Relaxed surfaces of Cu2Al3GaP2Se4 (C2)

Miller indices refer to the conventional cell with roughly a = 5.5 Å, b = 16.7 Å, c = 5.5 Å, beta = 90.0°. A slab's termination, or an adsorbate's site, needn't be the most stable one. Unless it was free, the lattice is the bulk crystal's, which may come from another functional.

A (010) slab (6 Al, 4 Cu, 2 Ga, 4 P and 8 Se atoms), relaxed in r2SCAN+rVV10 with the first 10 atoms held:
24
Lattice="5.4949 0 0 -0.0061 5.4948 0 0 0 30.8675" pbc="T T F"
Al 0 0 12.6
Al 2.744 2.747 12.598
Se 4.118 1.374 14.025
Se 1.37 4.121 14.025
Cu 2.747 0 15.434
Cu -0.003 2.747 15.433
Se 1.369 1.371 16.817
Se 4.12 4.124 16.817
Al 2.744 2.747 18.234
Ga 0 0 18.301
Cu 0 0 8.223
Se 3.928 1.552 8.407
Se 1.56 3.943 8.407
Al -0.003 2.747 9.842
Ga 2.747 0 9.928
P 1.348 1.378 11.249
P 4.141 4.117 11.249
P 4.098 1.396 19.617
P 1.391 4.099 19.617
Al 2.747 0 20.984
Al -0.003 2.747 20.984
Se 1.18 1.181 22.441
Se 4.309 4.313 22.441
Cu 2.744 2.747 22.537

A (101) slab (18 Al, 12 Cu, 6 Ga, 12 P and 24 Se atoms), relaxed in r2SCAN+rVV10:
72
Lattice="7.7753 0 0 0 16.7285 0 0 0 23.857" pbc="T T F"
P 0.014 3.958 6.838
P 3.929 3.957 6.838
Se 7.642 15.345 6.762
Se 3.757 15.356 6.753
Se 3.873 9.996 6.957
Se 7.766 9.964 7.014
Ga 1.972 2.972 7.54
Al 5.86 2.917 7.58
Cu 1.952 8.913 7.728
Cu 5.798 8.921 7.719
Al 5.696 14.536 7.878
Al 1.818 14.554 7.893
Al 0.01 5.341 8.751
Al 3.907 5.335 8.755
Se 1.957 6.79 8.802
Se 5.842 6.798 8.796
Al 3.855 11.232 8.909
Ga 7.746 11.3 8.92
Cu 0.098 16.34 8.968
Cu 3.97 16.336 8.969
Se 2.009 1.119 9.111
Se 5.896 1.109 9.133
P 1.926 12.635 9.176
P 5.781 12.63 9.178
Cu 1.929 8.327 10.667
Cu 5.821 8.331 10.665
P 0.022 4.053 10.785
P 3.88 4.05 10.789
Se 3.872 9.74 10.839
Se 7.763 9.748 10.855
Al 1.951 2.669 10.996
Ga 5.84 2.737 11.021
Al 1.936 13.82 11.199
Al 5.823 13.821 11.197
Se 3.885 15.289 11.158
Se 7.774 15.287 11.153
Al 0.008 5.455 12.658
Al 3.896 5.456 12.66
Se 1.945 6.923 12.704
Se 5.834 6.925 12.699
Ga 3.879 11.101 12.836
Al 7.768 11.033 12.861
Se 1.956 1.384 13.003
Se 5.847 1.376 13.018
P 1.922 12.417 13.072
P 5.839 12.414 13.068
Cu 0.015 16.691 13.19
Cu 3.898 16.695 13.192
P 0.018 4.271 14.681
P 3.938 4.266 14.679
Se 3.823 9.473 14.724
Se 7.71 9.484 14.746
Ga 1.973 2.936 14.937
Al 5.864 2.868 14.948
Cu 1.845 7.976 14.889
Cu 5.749 7.971 14.888
Al 1.934 13.705 15.106
Al 5.812 13.699 15.102
Se 3.877 15.162 15.061
Se 7.762 15.154 15.055
Al 0.126 6.19 15.964
Al 4.024 6.172 15.979
Cu 7.767 0.549 16.129
Cu 3.921 0.556 16.138
Al 3.859 11.281 16.278
Ga 7.747 11.336 16.317
Se 1.953 1.6 16.843
Se 5.846 1.632 16.9
P 1.929 12.322 17.019
P 5.79 12.321 17.019
Se 2.077 6.98 17.095
Se 5.962 6.992 17.104

A (010) slab (6 Al, 4 Cu, 2 Ga, 4 P and 8 Se atoms), relaxed in r2SCAN+rVV10 with the first 8 atoms held:
24
Lattice="5.4949 0 0 -0.0061 5.4948 0 0 0 29.4603" pbc="T T F"
Al 2.747 0 12.601
Al -0.003 2.747 12.599
Se 1.371 1.374 14.026
Se 4.118 4.121 14.026
Cu 0 0 15.435
Cu 2.744 2.747 15.434
Se 4.116 1.371 16.818
Se 1.373 4.124 16.818
Cu 2.747 0 7.285
Cu -0.003 2.747 7.284
Se 1.378 1.38 8.356
Se 4.111 4.115 8.356
Al 2.744 2.747 9.85
Ga 0 0 9.941
P 4.098 1.395 11.209
P 1.39 4.1 11.209
Al -0.003 2.747 18.269
Ga 2.747 0 18.356
P 1.358 1.387 19.616
P 4.13 4.108 19.616
Al 0 0 21.027
Al 2.744 2.747 21.025
Se 4.118 1.374 22.411
Se 1.371 4.121 22.411

A (130) slab (9 Al, 6 Cu, 3 Ga, 6 P and 12 Se atoms), relaxed in r2SCAN+rVV10 with the first 12 atoms held:
36
Lattice="5.4948 0 0 0.0092 11.743 0 0 0 23.9656" pbc="T T F"
Se 1.379 1.894 11.005
Cu 0.006 3.861 11.016
Se 1.379 5.812 11.006
P 1.395 9.738 11.006
Al 0.012 11.656 10.984
Ga 0.009 7.831 11.072
Al 2.757 9.727 12.94
Cu 2.75 1.932 12.972
Se 4.129 3.879 12.968
Al 2.754 5.855 12.982
P 4.118 7.793 12.979
Se 4.131 11.706 12.963
Se 1.328 5.764 6.712
P 1.508 1.916 6.98
Se 1.518 9.751 7.006
Ga 0.393 0.039 7.62
Cu 0.476 7.723 7.643
Al 0.427 3.869 7.672
Cu 2.421 5.802 8.814
Al 2.749 1.85 8.972
Se 4.014 3.904 9.095
Se 4.095 7.667 9.066
Al 2.771 9.664 9.051
P 4.111 11.638 9.089
Se 1.259 1.871 14.878
P 1.378 5.894 14.898
Al 0.021 7.85 14.908
Se 1.336 9.857 14.902
Ga 0.006 3.964 15.039
Cu 5.148 0.001 15.174
Al 3.166 1.912 16.305
Cu 3.22 9.819 16.312
Al 3.159 5.769 16.382
P 4.242 3.859 17.014
Se 4.272 7.776 16.963
Se 4.056 0.015 17.275

A (041) slab (12 Al, 8 Cu, 4 Ga, 8 P and 16 Se atoms), relaxed in r2SCAN+rVV10 with the first 18 atoms held:
48
Lattice="5.4949 0 0 -2.7598 13.8106 0 0 0 27.1627" pbc="T T F"
P 1.387 1.43 11.221
Al 2.738 13.339 11.47
Se -1.383 11.382 11.773
Cu 2.741 9.435 12.063
Se -1.375 7.507 12.333
Al 2.744 5.553 12.627
P 4.108 3.633 12.898
Al 2.747 1.713 13.135
Se 1.364 13.567 13.437
Cu -0.009 11.622 13.726
Se 1.363 9.688 13.993
Ga -0.006 7.699 14.344
P 1.381 5.802 14.549
Al -0.003 3.901 14.798
Se 1.371 1.944 15.101
Cu 2.735 13.807 15.391
Se -1.381 11.879 15.66
Al 2.738 9.925 15.955
Se 1.641 0.689 7.191
P -1.207 10.742 7.79
Cu 0.128 2.167 7.903
Se -1.353 7.005 7.945
Ga -2.364 12.635 8.159
Al 3.198 8.94 8.791
Se 4.027 3.254 9.027
Cu 3.036 5.495 9.244
Al 2.764 1.205 9.298
P 1.362 13.075 9.575
Al -0.005 11.123 9.781
Cu -0.449 7.233 10.14
Se 1.26 9.096 10.155
Se 1.254 5.4 10.69
Ga 0.008 3.337 11.05
P -1.366 8.009 16.218
Al 2.729 6.11 16.508
Se 4.029 4.071 16.708
Se 4 0.333 17.246
Cu 2.423 2.235 17.308
Ga 0.018 12.081 17.743
P 1.384 10.16 17.853
Cu 0.401 4.255 18.121
Al 0.033 8.205 18.175
Se 1.481 6.322 18.512
Al 0.408 0.473 18.683
Al 3.193 10.458 19.309
Se 1.276 2.496 19.354
P -1.268 12.475 19.648
Se -1.258 8.567 20.115
